Relaxed structures from a DFT study of these cases:
- W on Ga's site near the interface of amorphous Al2O3 on amorphous InGaZnO4
- W on Ga's site with added H near the interface of amorphous Al2O3 on amorphous InGaZnO4

They can include metastable forms and reference structures, such as a clean host or a free molecule. Learned potentials proposed many of the starting structures, and made any amorphous part.

A periodic cell (Al52Ga19HIn20O158WZn20, charge +2, net moment 2 μB), relaxed in r2SCAN:
271
Lattice="11 0 0 0 11 0 0 0 25.6374" pbc="T T T"
O 7.583 9.501 0.206
O 0.295 9.936 0.237
Ga 8.319 3.766 0.307
In 2.587 3.948 0.519
O 5.695 7.189 0.637
Zn 3.593 0.54 0.716
Zn 7.035 0.283 0.762
In 9.419 9.117 1.022
Ga 5.702 5.303 1.064
O 8.984 5.346 1.069
In 3.585 7.518 1.106
O 5.86 3.253 1.166
In 10.961 6.163 1.17
O 1.408 7.742 1.157
O 3.851 5.383 1.355
O 9.106 2.677 1.6
O 0.422 0.991 1.748
O 3.116 2.191 1.693
Zn 0.002 2.918 1.653
O 3.306 9.881 1.707
Zn 1.435 9.661 1.86
O 0.948 4.499 2.163
O 5.792 0.313 2.383
O 8.717 10.688 2.367
O 9.594 7.583 2.504
Ga 5.711 2.15 2.555
O 6.384 5.588 2.849
Zn 8.421 5.856 2.904
Ga 10.292 0.359 3.034
O 4.261 7.726 3.108
Ga 2.806 2.037 3.48
Zn 8.804 2.936 3.478
O 0.304 9.767 3.468
In 4.182 9.915 3.604
O 0.96 6.732 3.704
O 7.096 2.18 3.798
O 4.55 2.744 3.893
Zn 4.919 4.758 3.906
Ga 1.271 4.895 3.969
Ga 10.65 8.012 3.957
In 7.298 10.961 4.075
O 9.366 4.601 4.212
Zn 2.791 7.139 4.217
O 1.56 3.035 4.323
In 6.002 7.361 4.275
O 2.866 0.462 4.445
O 10.035 1.512 4.443
O 5.956 9.43 4.525
O 3.149 5.224 4.566
O 7.913 6.95 4.944
Zn 1.436 10.149 5.042
O 2.841 8.842 5.108
Ga 5.763 2.516 5.43
O 8.709 10.068 5.367
O 6.146 4.337 5.495
Zn 0.093 2.961 5.62
O 10.635 8.198 5.766
O 6.611 0.979 5.91
O 0.812 4.93 5.912
In 8.264 5.045 5.894
O 5.022 6.847 6.111
In 9.678 0.561 6.386
In 2.763 4.123 6.385
O 4.177 2.45 6.545
In 8.611 8.28 6.518
Zn 2.804 0.959 6.694
Zn 0.246 6.572 6.696
O 0.69 10.771 6.726
In 3.783 8.264 6.898
O 9.741 2.627 7.023
O 1.525 2.521 7.092
O 4.132 10.401 7.168
Zn 5.65 5.373 7.275
O 9.362 6.364 7.316
O 1.669 7.708 7.609
In 6.299 10.885 7.598
O 7.447 4.446 7.745
O 7.003 8.902 7.74
Ga 0.695 9.31 7.864
O 8.391 0.443 8.087
O 3.961 4.532 8.129
In 8.071 2.576 8.446
Ga 4.337 2.648 8.487
O 6.045 1.902 8.593
In 0.244 3.001 8.687
O 10.044 9.052 8.704
Zn 8.604 5.542 8.926
O 3.212 1.176 8.974
O 4.122 8.359 9.03
Ga 3.746 10.281 9.014
O 5.869 6.101 9.166
O 1.867 9.797 9.31
In 6.275 8.117 9.489
O 9.476 3.861 9.602
Zn 2.097 7.664 9.574
O 10.831 1.238 9.767
O 5.478 10.513 9.817
In 9.291 10.874 9.9
Zn 1.585 0.599 10.015
O 1.659 3.809 10.015
Ga 4.496 5.205 10.005
O 8.244 7.028 10.195
Ga 9.901 7.9 10.242
O 4.526 3.321 10.363
O 0.389 6.881 10.385
Zn 6.064 1.462 10.527
O 8.032 1.529 10.551
O 3.049 6.346 10.667
Ga 2.893 2.978 11.202
O 9.669 9.383 11.373
In 9.233 2.866 11.543
In 1.101 5.217 11.498
Zn 7.283 5.957 11.604
O 2.292 1.31 11.687
Ga 4.178 7.417 11.699
O 5.845 8.528 11.706
Zn 4.796 10.361 11.703
O 5.305 5.809 11.767
O 3.248 9.157 11.779
O 5.298 1.096 12.269
O 0.032 3.324 12.339
O 8.19 4.481 12.4
O 2.796 4.228 12.556
O 10.263 0.709 12.821
Ga 0.988 1.423 12.967
Ga 10.405 9.818 13.02
O 7.584 7.31 13.22
Zn 4.448 4.771 13.326
O 0.692 8.377 13.318
Ga 2.331 9.311 13.33
O 0.33 5.582 13.437
O 4.357 7.576 13.589
Ga 5.999 1.915 13.713
W 6.09 8.415 13.689
O 7.856 2.07 13.794
H 7.704 6.623 13.946
O 5.948 3.75 13.959
O 1.496 10.813 13.964
Al 0.082 3.952 14.116
Al 7.813 3.962 14.052
O 6.343 10.077 14.283
O 1.021 2.47 14.405
Al 0.589 6.967 14.418
O 9.474 9.895 14.584
In 9.365 1.056 14.899
O 9.454 3.714 14.884
O 3.107 9.164 15.046
O 7.54 5.555 15.066
O 4.228 5.668 15.345
O 2.058 6.68 15.311
O 5.387 1.411 15.432
Al 3.71 7.461 15.407
O 10.232 7.18 15.494
O 5.853 7.578 15.466
Al 1.992 10.405 15.744
O 3.139 3.384 15.831
Al 5.891 5.662 15.942
Al 6.247 10.952 15.905
O 0.715 4.283 15.987
Al 2.495 5.03 16.005
Al 9.889 8.912 15.975
Al 1.478 2.508 16.122
Al 8.732 6.444 16.155
O 7.912 0.265 16.33
O 2.318 0.985 16.338
O 0.483 9.62 16.397
O 10.595 1.852 16.528
Al 4.643 2.739 16.453
O 8.325 8.191 16.483
Al 9.85 3.529 16.719
O 5.824 4.06 16.808
O 5.569 9.681 16.884
Al 6.666 8.208 17.064
O 8.99 5.091 17.243
O 8.131 2.767 17.297
O 3.89 7.626 17.288
O 6.742 6.342 17.454
O 2.749 10.102 17.644
Al 7.339 4.274 17.712
O 2.5 5.244 17.775
Al 7.969 1.129 17.883
Al 4.199 9.248 17.912
O 4.341 1.913 17.96
O 1.603 2.595 18.064
Al 0.985 9.562 18.138
Al 2.674 1.033 18.183
Al 2.745 6.839 18.417
O 10.389 3.501 18.526
O 1.403 7.923 18.581
O 6.514 0.496 18.656
Al 10.952 1.78 18.693
Al 1.215 4.303 18.679
O 10.253 9.092 18.688
O 0.952 0.213 18.838
O 9.393 0.809 18.839
O 6.829 8.464 18.81
O 0.177 5.736 18.941
Al 7.272 6.739 19.248
Al 9.53 5.016 19.288
Al 10.737 7.427 19.349
O 7.538 4.701 19.406
O 9.004 6.796 19.383
Al 5.148 1.474 19.515
O 4.587 9.29 19.663
Al 9.512 10.294 19.744
O 3.386 0.828 19.9
Al 6.415 9.932 19.87
O 3.514 6.702 19.985
O 1.957 4.235 20.357
O 5.987 6.348 20.396
O 0.522 1.919 20.468
O 6.028 2.764 20.475
O 8.019 10.195 20.577
Al 1.024 0.2 20.765
Al 6.184 4.58 20.843
Al 4.898 7.726 20.812
O 5.6 0.314 20.906
O 2.082 9.738 20.855
O 9.841 4.671 21
Al 3.785 10.415 21.007
Al 3.005 5.457 21.122
O 0.147 7.458 21.065
O 10.487 10.397 21.147
Al 1.362 3.001 21.509
O 6.256 8.754 21.49
O 4.428 4.543 21.665
Al 1.692 8.176 21.82
Al 6.637 1.628 21.858
Al 0.116 5.768 21.886
O 3.654 8.29 22.024
O 1.893 6.292 22.2
Al 7.627 9.61 22.204
O 8.295 2.329 22.271
O 7.225 4.845 22.328
Al 8.897 4.18 22.427
O 2.75 2.44 22.509
O 1.057 0.476 22.57
O 0.543 4.005 22.672
O 3.908 10.929 22.797
Al 10.652 10.257 22.927
O 7.014 0.099 23.046
Al 4.182 3.354 22.953
O 9.107 9.08 23.031
O 9.819 5.929 23.13
O 5.643 2.381 23.152
Al 2.521 0.859 23.349
O 0.814 8.872 23.305
O 5.052 6.457 23.543
Al 6.602 5.773 23.715
Al 4.172 7.925 23.661
Al 9.308 7.457 23.791
Al 5.383 10.84 23.799
Al 8.742 1.729 23.897
O 10.042 0.551 24.213
O 9.364 3.538 24.206
O 7.6 7.178 24.201
O 5.384 9.129 24.266
Al 0.145 3.963 24.355
O 4.084 3.476 24.711
O 2.863 8.065 24.798
O 2.191 0.545 25.006
Al 5.743 2.642 25.041
Al 1.076 8.408 25.039
O 6.715 4.622 25.093
O 7.536 1.971 25.197
O 1.03 5.189 25.225
O 10.302 7.675 25.242
Al 6.579 8.232 25.217
O 5.235 0.82 25.278
O 0.646 2.606 25.363
Al 0.484 0.771 25.524

A periodic cell (Al52Ga19HIn20O158WZn20, charge +4), relaxed in HSE06:
271
Lattice="11 0 0 0 11 0 0 0 25.6374" pbc="T T T"
O 7.562 9.467 0.229
O 0.246 9.906 0.22
Ga 8.299 3.728 0.287
In 2.582 3.932 0.517
O 5.667 7.18 0.584
Zn 6.911 0.234 0.663
Zn 3.535 0.556 0.67
Ga 5.69 5.301 1.018
In 3.564 7.491 1.04
In 9.4 9.078 1.014
O 8.999 5.293 1.054
In 10.963 6.124 1.11
O 1.397 7.713 1.111
O 5.854 3.233 1.17
O 3.844 5.372 1.324
O 9.08 2.647 1.597
Zn 10.983 2.888 1.609
O 0.41 0.958 1.732
O 3.111 2.189 1.711
O 3.29 9.924 1.714
Zn 1.431 9.645 1.8
O 0.941 4.461 2.166
O 5.821 0.309 2.357
O 9.667 7.531 2.463
O 8.798 10.578 2.462
Ga 5.763 2.126 2.56
O 6.397 5.58 2.8
Zn 8.482 5.787 2.887
O 4.294 7.73 3.015
Ga 10.357 0.306 3.062
Ga 2.852 2.006 3.493
Zn 8.846 2.862 3.482
O 0.391 9.732 3.476
In 4.216 9.89 3.557
O 1.044 6.685 3.713
O 7.137 2.106 3.824
O 4.605 2.687 3.945
Zn 4.971 4.711 3.867
Ga 10.735 7.963 3.897
Ga 1.327 4.848 3.959
In 7.348 10.928 4.05
Zn 2.881 7.091 4.145
In 6.102 7.374 4.091
O 9.407 4.522 4.219
O 1.631 3.003 4.367
O 6.015 9.408 4.402
O 2.942 0.452 4.509
O 10.106 1.458 4.495
O 3.222 5.18 4.568
O 7.984 6.901 4.851
O 2.925 8.787 5.083
Zn 1.498 10.065 5.065
Ga 5.847 2.466 5.443
O 6.302 4.263 5.413
O 8.652 10.072 5.472
Zn 0.194 2.925 5.693
O 10.651 8.162 5.696
O 6.604 0.909 5.938
O 0.861 4.887 5.91
In 8.369 5.053 5.879
O 5.249 6.935 5.953
In 9.764 0.501 6.402
In 2.807 4.137 6.412
In 8.645 8.212 6.432
Zn 3.003 0.933 6.583
O 4.335 2.573 6.749
Zn 0.34 6.578 6.655
O 0.731 10.701 6.728
In 3.862 8.156 6.826
Zn 5.736 5.341 6.957
O 4.224 10.377 7.13
O 1.719 2.474 7.176
O 9.917 2.558 7.176
O 9.434 6.344 7.259
O 1.723 7.665 7.612
In 6.507 10.731 7.572
O 3.949 5.283 7.742
O 7.489 4.508 7.77
O 7.159 8.755 7.802
Ga 0.83 9.291 7.914
O 8.539 0.45 8.114
In 8.21 2.639 8.518
Ga 4.502 2.342 8.618
O 6.256 1.846 8.708
In 0.412 2.805 8.797
O 10.185 9.09 8.778
Zn 8.742 5.613 8.914
O 4.285 8.232 8.865
Ga 3.899 10.132 8.962
O 3.458 0.968 9.227
O 2.033 9.668 9.3
Ga 4.342 5.401 9.507
In 6.312 8.123 9.607
O 9.666 3.971 9.717
Zn 2.194 7.649 9.658
O 5.725 10.304 9.677
In 9.619 10.9 9.842
O 0.264 1.081 9.927
O 6.023 6.039 9.859
O 4.286 3.581 9.992
O 1.526 4.04 10.069
O 8.375 7.067 10.259
Ga 9.958 8.024 10.344
O 0.381 6.915 10.416
Zn 2.009 0.317 10.504
Zn 6.396 1.023 10.478
O 8.29 1.451 10.497
O 3.284 6.391 10.628
Ga 2.844 3.354 11.164
In 0.143 5.072 11.258
Zn 7.188 5.728 11.4
O 9.894 9.53 11.459
O 3.009 9.92 11.735
O 5.983 8.743 11.783
O 2.364 1.745 11.853
In 9.065 2.587 11.94
Zn 4.822 10.338 11.86
O 5.497 1.082 12.149
Ga 3.951 6.255 12.306
O 10.873 3.339 12.406
O 8.133 4.43 12.38
O 3.24 4.551 12.546
O 5.797 6.363 12.77
O 10.202 0.822 13.028
Ga 1.004 1.501 13.028
Ga 10.668 9.902 13.136
Ga 2.482 9.147 13.281
O 0.262 5.603 13.412
O 3.692 7.645 13.441
O 0.749 8.355 13.354
O 7.973 7.873 13.51
W 6.284 8.099 13.486
Ga 6.005 1.859 13.67
O 7.856 2.085 13.742
O 1.326 10.771 13.88
O 5.879 3.66 13.953
Al 7.699 4.063 14.067
Al 0.029 4.023 14.168
Zn 4.017 4.053 14.164
O 6.154 9.855 14.181
O 1.141 2.649 14.377
Al 0.53 6.978 14.443
H 8.696 9.346 14.394
O 9.512 9.779 14.704
O 9.388 3.753 14.877
In 9.269 1.109 14.984
O 7.413 5.527 15.077
O 3.094 9.277 15.088
O 5.683 7.549 15.32
O 5.316 1.342 15.358
O 4.092 5.687 15.406
O 1.945 6.715 15.427
Al 3.611 7.522 15.363
O 10.221 7.175 15.607
Al 1.92 10.446 15.653
Al 6.125 10.793 15.703
O 3.156 3.412 15.828
Al 5.789 5.681 15.911
O 0.673 4.305 16.032
Al 8.645 6.432 16.035
Al 1.39 2.521 16.138
Al 2.386 5.105 16.119
O 7.77 0.252 16.219
O 2.255 1.007 16.293
O 10.554 1.893 16.447
O 8.21 8.16 16.428
Al 9.902 8.822 16.367
O 0.489 9.654 16.374
Al 4.644 2.65 16.49
Al 9.76 3.553 16.723
O 5.749 4.03 16.762
O 5.516 9.649 16.849
Al 6.55 8.165 17.014
O 8.056 2.748 17.232
O 8.894 5.107 17.199
O 3.812 7.646 17.283
O 6.589 6.338 17.424
Al 7.267 4.281 17.651
O 2.734 10.158 17.688
Al 7.842 1.099 17.81
O 2.45 5.235 17.857
Al 4.163 9.257 17.896
O 4.271 1.877 17.974
O 1.532 2.588 18.045
Al 1.028 9.575 18.095
Al 2.616 1.017 18.183
Al 2.699 6.86 18.434
O 10.126 9.05 18.405
O 10.295 3.479 18.506
O 6.437 0.483 18.647
O 1.323 7.925 18.567
O 9.318 0.764 18.705
Al 10.869 1.772 18.703
Al 1.134 4.291 18.703
O 0.86 0.2 18.805
O 6.748 8.446 18.763
O 0.082 5.71 18.887
Al 7.189 6.731 19.206
O 7.469 4.697 19.35
Al 9.429 5.016 19.266
O 8.928 6.804 19.347
Al 10.669 7.387 19.293
Al 5.083 1.448 19.534
O 4.538 9.284 19.647
Al 9.456 10.255 19.622
Al 6.358 9.913 19.839
O 3.306 0.822 19.916
O 3.453 6.705 19.999
O 0.454 1.899 20.444
O 1.876 4.226 20.364
O 5.929 6.33 20.377
O 5.97 2.756 20.461
O 7.988 10.159 20.501
Al 0.981 0.171 20.714
Al 6.122 4.57 20.834
Al 4.857 7.717 20.8
O 2.027 9.705 20.798
O 5.554 0.299 20.899
O 9.775 4.67 20.966
O 0.092 7.441 21
O 10.451 10.32 21.024
Al 3.725 10.376 20.992
Al 2.946 5.443 21.122
Al 1.292 2.975 21.502
O 6.219 8.748 21.45
O 4.362 4.519 21.665
Al 6.6 1.63 21.834
Al 0.054 5.755 21.847
Al 1.638 8.155 21.776
O 3.61 8.311 21.997
Al 7.592 9.606 22.144
O 8.253 2.331 22.247
O 1.822 6.289 22.175
O 7.173 4.831 22.311
Al 8.855 4.181 22.413
O 0.989 0.439 22.506
O 2.671 2.425 22.516
O 0.459 3.984 22.643
Al 10.594 10.222 22.848
O 3.845 10.917 22.768
Al 4.126 3.317 22.943
O 6.993 0.095 23.002
O 9.065 9.065 22.973
O 5.586 2.341 23.135
O 9.768 5.919 23.092
Al 2.444 0.824 23.311
O 0.76 8.851 23.258
O 5.026 6.487 23.501
Al 4.148 7.956 23.627
Al 6.561 5.773 23.692
Al 5.343 10.862 23.732
Al 9.275 7.449 23.753
Al 8.7 1.709 23.861
O 9.996 0.52 24.158
O 9.322 3.521 24.193
O 7.573 7.17 24.174
O 5.37 9.152 24.23
Al 0.108 3.916 24.333
O 4.055 3.455 24.703
O 2.837 8.086 24.766
O 2.128 0.512 24.968
Al 5.715 2.636 25.025
Al 1.037 8.399 24.995
O 6.677 4.613 25.076
O 5.193 0.808 25.242
O 7.5 1.958 25.169
O 1.021 5.117 25.21
O 10.276 7.654 25.206
Al 6.553 8.23 25.172
O 0.585 2.558 25.337
Al 0.423 0.734 25.49

A periodic cell (Al52Ga19HIn20O158WZn20, charge +4), relaxed in HSE06:
271
Lattice="11 0 0 0 11 0 0 0 25.6374" pbc="T T T"
O 7.563 9.479 0.249
O 0.26 9.931 0.24
Ga 8.309 3.743 0.292
In 2.59 3.952 0.519
O 5.676 7.19 0.593
Zn 6.925 0.252 0.675
Zn 3.555 0.573 0.693
Ga 5.702 5.314 1.023
In 3.579 7.502 1.045
In 9.409 9.102 1.017
O 9.008 5.309 1.056
In 10.969 6.149 1.118
O 1.413 7.732 1.129
O 5.872 3.256 1.179
O 3.856 5.384 1.345
O 9.097 2.663 1.6
Zn 10.995 2.921 1.622
O 0.434 0.992 1.749
O 3.141 2.215 1.719
O 3.302 9.938 1.726
Zn 1.445 9.661 1.812
O 0.95 4.494 2.176
O 5.822 0.327 2.371
O 9.671 7.554 2.47
O 8.802 10.608 2.46
Ga 5.757 2.147 2.564
O 6.409 5.6 2.807
Zn 8.488 5.811 2.883
O 4.308 7.747 3.023
Ga 10.362 0.335 3.057
Ga 2.86 2.029 3.494
Zn 8.847 2.886 3.477
O 0.39 9.757 3.478
In 4.238 9.911 3.558
O 1.042 6.714 3.74
O 7.139 2.133 3.821
Zn 4.966 4.74 3.857
Ga 10.731 7.992 3.906
O 4.609 2.716 3.953
Ga 1.334 4.875 3.966
Zn 2.881 7.122 4.139
In 6.113 7.393 4.099
In 7.355 10.953 4.051
O 9.414 4.543 4.214
O 1.64 3.026 4.363
O 6.027 9.428 4.418
O 2.959 0.476 4.511
O 10.107 1.482 4.492
O 3.225 5.211 4.577
O 7.997 6.932 4.854
Zn 1.513 10.097 5.047
O 2.941 8.818 5.081
Ga 5.859 2.494 5.439
O 6.303 4.293 5.411
O 8.656 10.091 5.472
Zn 0.191 2.941 5.674
O 10.658 8.197 5.707
O 6.622 0.941 5.935
O 0.862 4.894 5.913
In 8.36 5.073 5.863
O 5.273 6.953 5.97
In 9.775 0.515 6.395
In 2.813 4.147 6.408
In 8.651 8.24 6.445
Zn 3.015 0.951 6.571
Zn 0.343 6.592 6.63
O 0.748 10.727 6.711
O 4.351 2.588 6.754
In 3.869 8.165 6.816
Zn 5.739 5.35 6.97
O 4.26 10.398 7.14
O 1.732 2.478 7.152
O 9.92 2.565 7.162
O 9.434 6.362 7.234
O 1.737 7.674 7.58
In 6.502 10.757 7.562
O 3.951 5.282 7.75
O 7.497 4.5 7.762
O 7.155 8.792 7.816
Ga 0.83 9.296 7.871
O 8.536 0.462 8.104
In 8.215 2.64 8.511
Ga 4.505 2.339 8.617
O 6.253 1.813 8.71
O 10.175 9.093 8.712
In 0.422 2.806 8.764
Zn 8.78 5.605 8.873
O 4.275 8.239 8.857
Ga 3.889 10.135 8.959
O 3.458 0.969 9.232
O 2.025 9.669 9.274
Ga 4.342 5.386 9.515
Zn 2.181 7.649 9.62
In 6.293 8.112 9.59
O 9.698 4 9.678
O 6.026 6.034 9.826
O 5.697 10.283 9.77
In 9.617 10.909 9.818
O 0.271 1.073 9.862
O 4.304 3.569 10.007
O 1.554 4.026 10.032
O 8.375 7.066 10.215
O 0.373 6.905 10.344
Ga 9.961 8.026 10.277
Zn 1.986 0.312 10.488
Zn 6.412 1.044 10.497
O 8.3 1.488 10.482
O 3.256 6.385 10.608
Ga 2.836 3.329 11.154
In 0.151 5.058 11.195
Zn 7.273 5.722 11.306
O 9.87 9.519 11.388
O 2.991 9.927 11.728
O 2.372 1.724 11.847
O 5.837 8.572 11.815
Zn 4.812 10.32 11.753
In 9.084 2.551 11.982
O 5.558 1.023 12.192
Ga 3.821 6.255 12.308
O 10.868 3.368 12.377
O 8.09 4.403 12.374
O 3.213 4.524 12.549
O 5.722 6.152 12.721
O 10.244 0.851 12.917
Ga 1.04 1.458 13.056
Ga 10.59 9.894 13.091
H 5.847 5.317 13.225
O 0.394 5.585 13.319
O 0.76 8.369 13.28
Ga 2.462 9.213 13.299
O 3.745 7.663 13.444
O 7.831 7.754 13.476
W 6.204 8.193 13.568
Ga 6.025 1.869 13.691
O 7.879 2.109 13.824
O 5.848 3.696 13.896
O 1.318 10.762 13.922
Al 0.062 4.039 14.125
Al 7.745 4.045 14.092
Zn 3.93 3.974 14.184
O 6.199 9.895 14.224
O 1.187 2.672 14.348
Al 0.565 6.967 14.333
O 9.486 9.898 14.556
O 9.417 3.896 14.852
In 9.292 0.953 14.972
O 7.336 5.497 15.09
O 3.056 9.256 15.105
O 5.644 7.535 15.316
O 5.339 1.369 15.386
O 4.069 5.668 15.402
O 1.921 6.71 15.399
O 10.155 7.148 15.355
Al 3.577 7.511 15.381
Al 1.862 10.395 15.735
Al 6.147 10.826 15.783
O 3.149 3.393 15.863
Al 9.818 8.841 15.915
O 0.678 4.308 16.013
Al 5.743 5.682 15.987
Al 8.649 6.396 15.961
Al 1.356 2.511 16.133
Al 2.359 5.103 16.126
O 7.78 0.233 16.29
O 2.196 0.988 16.31
O 10.523 1.92 16.363
O 8.238 8.123 16.408
O 0.382 9.589 16.41
Al 4.632 2.649 16.54
Al 9.75 3.563 16.695
O 5.728 4.034 16.815
O 5.503 9.626 16.857
Al 6.604 8.188 17.063
O 8.051 2.757 17.218
O 8.882 5.127 17.183
O 3.788 7.63 17.28
O 6.556 6.372 17.459
Al 7.278 4.281 17.666
O 2.658 10.119 17.669
Al 7.857 1.119 17.848
O 2.437 5.236 17.861
Al 4.115 9.249 17.892
O 4.234 1.842 17.993
O 1.502 2.594 18.052
Al 2.563 0.991 18.201
Al 0.894 9.546 18.155
O 10.281 3.492 18.495
Al 2.683 6.858 18.454
O 1.319 7.908 18.596
O 6.428 0.502 18.659
Al 1.13 4.301 18.725
O 10.181 9.083 18.716
O 0.855 0.222 18.835
O 9.32 0.813 18.768
Al 10.867 1.8 18.769
O 6.803 8.476 18.795
O 0.084 5.717 18.948
Al 7.201 6.744 19.232
Al 9.436 5.016 19.304
O 7.472 4.686 19.363
O 8.925 6.781 19.399
Al 10.651 7.415 19.362
Al 5.056 1.438 19.558
O 4.536 9.281 19.637
Al 9.452 10.316 19.732
O 3.28 0.796 19.939
Al 6.358 9.931 19.861
O 3.469 6.708 20.006
O 1.902 4.234 20.377
O 5.938 6.336 20.39
O 0.471 1.932 20.483
O 5.957 2.753 20.475
O 7.96 10.235 20.561
Al 0.986 0.198 20.762
Al 6.127 4.571 20.839
Al 4.865 7.724 20.802
O 1.994 9.705 20.832
O 5.534 0.297 20.919
O 9.786 4.65 21.001
Al 3.707 10.346 21.023
Al 2.961 5.457 21.136
O 0.074 7.436 21.074
O 10.422 10.442 21.137
Al 1.327 2.997 21.531
O 6.226 8.753 21.461
O 4.379 4.538 21.678
Al 6.599 1.626 21.845
Al 1.619 8.165 21.806
Al 0.066 5.753 21.881
O 3.626 8.352 21.995
O 1.848 6.309 22.195
Al 7.589 9.619 22.179
O 8.249 2.337 22.265
O 7.175 4.84 22.319
Al 8.847 4.18 22.432
O 2.705 2.445 22.536
O 1.019 0.474 22.557
O 0.507 4.014 22.67
O 3.851 10.921 22.798
Al 10.604 10.263 22.91
O 6.991 0.109 23.033
Al 4.15 3.342 22.958
O 9.065 9.083 23.012
O 9.778 5.914 23.13
O 5.599 2.353 23.152
Al 2.475 0.853 23.346
O 0.766 8.878 23.292
O 5.031 6.509 23.505
Al 4.156 7.98 23.628
Al 6.565 5.791 23.695
Al 9.287 7.459 23.767
Al 5.347 10.876 23.757
Al 8.703 1.72 23.877
O 10.005 0.547 24.204
O 9.336 3.525 24.202
O 7.581 7.181 24.185
O 5.38 9.165 24.247
Al 0.116 3.948 24.348
O 4.074 3.482 24.718
O 2.849 8.101 24.775
O 2.149 0.542 25.002
Al 5.729 2.654 25.035
Al 1.05 8.419 25.016
O 6.688 4.629 25.079
O 7.509 1.975 25.186
O 1.032 5.149 25.224
O 10.286 7.673 25.224
Al 6.563 8.241 25.183
O 5.205 0.827 25.263
O 0.611 2.593 25.355
Al 0.444 0.767 25.513
